CaMoF6 (R-3m)

CaMoF6 was built from SrMoF6 (R-3m; itself a constructed crystal) by replacing Sr by Ca.

How was it computed?
r2SCAN: meta-GGA DFT (VASP), gave the structure
PBEsol: plane-wave DFT (Quantum ESPRESSO), relaxed for itself

Computing times, on virtual CPUs of a shared Intel Xeon server
Method | k-points | One run
r2SCAN (VASP) | 8×8×8 | not given
PBEsol (Quantum ESPRESSO) | 8×8×8 | 97 s on 6 CPUs
MS-B86bl (VASP) | 8×8×8 | not given
One run is the wall time to compute the 8-atom cell from scratch, at fixed geometry with those k-points, plus any analysis of its bands, orbitals and charges, which differs between methods.

A machine-learned potential finds that this structure, once disturbed, distorts and gains at least 148 meV per atom. r2SCAN tends to overstate a metal's moments. r2SCAN often misses the gap of magnetic compounds like this one. The density of states is a broadened average over interpolated bands, and can be 20% or more from the value at the Fermi level itself. Bulk CaMoF6 was computed with parallel spins. At its relaxed geometry under PBEsol, one antiparallel start ends about 20 meV per magnetic atom higher, and no other order was tried. That test may not hold for r2SCAN, which finds much larger moments.

What does the calculation predict?
Method | Formation energy (eV/atom) | Spin moment per atom (μB) | Volume per atom (Å³) | Density of states at E_F (states/eV per atom)
r2SCAN | −3.174 | 0.25 | 12.71 | 0.72
PBEsol | −2.879 | 0.25 | 12.63 | 0.94

It has no band gap in r2SCAN, and the states at the Fermi level are mainly Mo d and F p. The hybrid HSE06 in the program VASP has no result, as it failed a test of convergence. PBEsol+DMFT in the program w2dynamics has no result, as its self-consistent loop didn't settle.

What is known of its stability?
At 0 K, the machine-learned potential SevenNet-0 finds it unstable, with imaginary vibration at the zone centre (down to 87i cm⁻¹).

Where are the atoms?
The crystal is trigonal (R-3m). Its primitive cell in JSON:
{"lattice_angstrom": [[3.5175, 2.0308, 2.3731], [-3.5175, 2.0308, 2.3731], [0.0, -4.0616, 2.3731]], "species": ["F", "F", "F", "F", "F", "F", "Ca", "Mo"], "fractional": [[0.7955, 0.4158, 0.7955], [0.2045, 0.5842, 0.2045], [0.7955, 0.7955, 0.4158], [0.2045, 0.2045, 0.5842], [0.4158, 0.7955, 0.7955], [0.5842, 0.2045, 0.2045], [0.0, 0.0, 0.0], [0.5, 0.5, 0.5]]}